Relaxed structures: F-43m TiCoSb(110) on P-3m1 CaMg2N2(10-11)

2 cells of TiCoSb(110) on 2 of CaMg2N2(10-11), with [1-12] along [2-1-1-3]; the film is strained by +4.0% and −4.9% in the plane and +0.1% along its normal. The learned potential PET-MAD placed the film on the substrate, for up to three pairs of terminations. DFT then relaxed up to 6 Å on each side of the interface, with the rest of the substrate held and the rest of the film rigid, and the same atoms of each slab alone.

The interface (14 Ca, 22 Co, 28 Mg, 28 N, 22 Sb and 22 Ti atoms), relaxed in r2SCAN+rVV10:
136
Lattice="1.7616 6.768 0 -7.0463 0 0 0 0 53.76" pbc="T T F"
Mg -3.527 2.345 6.642
Mg -0.004 2.345 6.642
N -5.287 3.3 7.178
N -1.764 3.3 7.178
Ca -3.519 5.347 7.28
Ca 0.004 5.347 7.28
N -3.526 0.382 7.613
N -0.003 0.382 7.613
Mg -5.288 1.321 8.271
Mg -1.765 1.321 8.271
Mg -5.285 3.795 9.226
Mg -1.762 3.795 9.226
N -3.523 4.746 9.893
N 0 4.746 9.893
Ca -5.285 6.635 10.095
Ca -1.762 6.635 10.095
N -5.285 1.786 10.307
N -1.762 1.786 10.307
Mg -3.524 2.745 10.926
Mg 0 2.745 10.926
Mg -3.523 5.176 11.972
Mg 0 5.176 11.972
N -5.285 6.132 12.629
N -1.762 6.132 12.629
Ca -5.285 1.266 12.808
Ca -1.762 1.266 12.808
N -3.523 3.167 12.987
N 0 3.167 12.987
Mg -5.285 4.124 13.643
Mg -1.762 4.124 13.643
Mg -5.285 6.551 14.696
Mg -1.762 6.551 14.696
N -5.285 0.74 15.352
N -1.762 0.74 15.352
Ca -3.523 2.641 15.531
Ca 0 2.641 15.531
N -5.285 4.543 15.71
N -1.762 4.543 15.71
Mg -3.523 5.5 16.366
Mg 0 5.5 16.366
Mg -5.285 1.159 17.419
Mg -1.762 1.159 17.419
N -3.523 2.115 18.076
N 0 2.115 18.076
Ca -5.285 4.017 18.255
Ca -1.762 4.017 18.255
N -3.523 5.918 18.434
N 0 5.918 18.434
Mg -3.523 0.107 19.09
Mg 0 0.107 19.09
Mg -3.524 2.515 20.153
Mg -0.001 2.546 20.165
N -5.241 3.508 20.791
N -1.809 3.49 20.838
Ca -3.513 5.412 20.877
Ca 0.002 5.373 21.012
N -0.002 0.525 21.145
N -3.527 0.509 21.161
Mg -5.306 1.441 21.818
Mg -1.744 1.491 21.839
Mg -5.136 3.934 22.858
Mg -1.844 3.923 22.978
N 0.005 4.845 23.297
Ca -1.74 6.757 23.66
N -5.223 1.847 23.808
N -3.529 4.898 23.892
Ca 1.602 6.691 23.875
N -1.691 1.94 23.958
Mg 0.123 2.931 24.22
Mg -3.571 2.66 24.807
Ti -3.573 5.26 25.858
Co -5.662 1.199 26.061
Ti -1.147 1.946 26.278
Co -1.26 4.426 26.325
Sb -3.277 0.209 26.602
Sb -5.824 3.757 26.556
Sb -6.666 0.302 28.263
Sb -2.334 3.716 28.409
Co -2.024 1.188 28.494
Ti -4.508 2.034 28.462
Ti -0.064 5.388 28.507
Co -4.691 4.574 28.562
Co -5.587 1.174 30.449
Sb -3.188 0.319 30.523
Ti -0.958 1.998 30.464
Sb -5.833 3.692 30.544
Co -1.167 4.562 30.488
Ti -3.623 5.415 30.485
Sb -6.708 0.319 32.565
Co -2.053 1.179 32.566
Ti -4.494 2.012 32.566
Sb -2.304 3.703 32.565
Co -4.695 4.564 32.566
Ti -0.09 5.396 32.566
Sb -3.185 0.319 34.632
Co -5.576 1.179 34.633
Ti -0.971 2.012 34.633
Sb -5.827 3.703 34.632
Co -1.172 4.564 34.633
Ti -3.613 5.396 34.633
Sb -6.708 0.319 36.699
Co -2.053 1.179 36.7
Ti -4.494 2.012 36.7
Sb -2.304 3.703 36.699
Co -4.695 4.564 36.7
Ti -0.09 5.396 36.7
Sb -3.185 0.319 38.766
Co -5.576 1.179 38.767
Ti -0.971 2.012 38.767
Sb -5.827 3.703 38.766
Co -1.172 4.564 38.767
Ti -3.613 5.396 38.767
Sb -6.708 0.319 40.833
Co -2.053 1.179 40.834
Ti -4.494 2.012 40.834
Sb -2.304 3.703 40.833
Co -4.695 4.564 40.834
Ti -0.09 5.396 40.834
Sb -3.182 0.319 42.901
Co -5.57 1.183 42.868
Ti -0.968 2.017 42.869
Sb -5.824 3.703 42.901
Co -1.166 4.567 42.868
Ti -3.611 5.401 42.869
Sb -6.715 0.314 44.898
Co -2.019 1.206 44.942
Sb -2.312 3.698 44.898
Co -4.662 4.59 44.942
Ti -4.504 2.002 45.027
Ti -0.1 5.386 45.027
Ti -0.902 2.069 46.823
Ti -3.545 5.453 46.823
Co -5.512 1.233 46.856
Co -1.108 4.617 46.856
Sb -3.094 0.394 47.198
Sb -5.737 3.778 47.198

The strained slab of F-43m TiCoSb(110) alone (22 Co, 22 Sb and 22 Ti atoms), relaxed in r2SCAN+rVV10:
66
Lattice="1.7616 6.768 0 -7.0463 0 0 0 0 34.56" pbc="T T F"
Sb -2.998 0.484 6.689
Sb -5.64 3.868 6.689
Co -5.474 1.279 7.117
Co -1.07 4.663 7.117
Ti -0.819 2.153 7.152
Ti -3.461 5.537 7.152
Ti -4.499 2.021 8.937
Ti -0.095 5.405 8.937
Co -1.991 1.242 8.992
Co -4.633 4.626 8.992
Sb -6.706 0.335 9.062
Sb -2.302 3.719 9.062
Sb -3.148 0.359 11.06
Co -5.553 1.21 11.088
Ti -0.936 2.057 11.088
Sb -5.79 3.743 11.06
Co -1.149 4.594 11.088
Ti -3.578 5.441 11.088
Sb -6.682 0.353 13.142
Co -2.027 1.214 13.144
Ti -4.468 2.046 13.144
Sb -2.278 3.737 13.142
Co -4.669 4.598 13.144
Ti -0.064 5.43 13.144
Sb -3.159 0.353 15.209
Co -5.55 1.214 15.21
Ti -0.945 2.046 15.21
Sb -5.801 3.737 15.209
Co -1.146 4.598 15.21
Ti -3.587 5.43 15.21
Sb -6.682 0.353 17.276
Co -2.027 1.214 17.277
Ti -4.468 2.046 17.277
Sb -2.278 3.737 17.276
Co -4.669 4.598 17.277
Ti -0.064 5.43 17.277
Sb -3.159 0.353 19.343
Co -5.55 1.214 19.344
Ti -0.945 2.046 19.344
Sb -5.801 3.737 19.343
Co -1.146 4.598 19.344
Ti -3.587 5.43 19.344
Sb -6.682 0.353 21.41
Co -2.027 1.214 21.411
Ti -4.468 2.046 21.411
Sb -2.278 3.737 21.41
Co -4.669 4.598 21.411
Ti -0.064 5.43 21.411
Co -5.544 1.218 23.445
Ti -0.942 2.051 23.447
Co -1.14 4.601 23.445
Ti -3.585 5.435 23.447
Sb -3.156 0.353 23.479
Sb -5.798 3.737 23.479
Sb -6.689 0.348 25.476
Co -1.993 1.24 25.519
Sb -2.285 3.732 25.476
Co -4.635 4.624 25.519
Ti -4.478 2.037 25.604
Ti -0.074 5.421 25.604
Co -5.486 1.267 27.434
Ti -0.876 2.103 27.4
Co -1.082 4.651 27.434
Ti -3.518 5.487 27.4
Sb -3.068 0.428 27.775
Sb -5.711 3.812 27.775
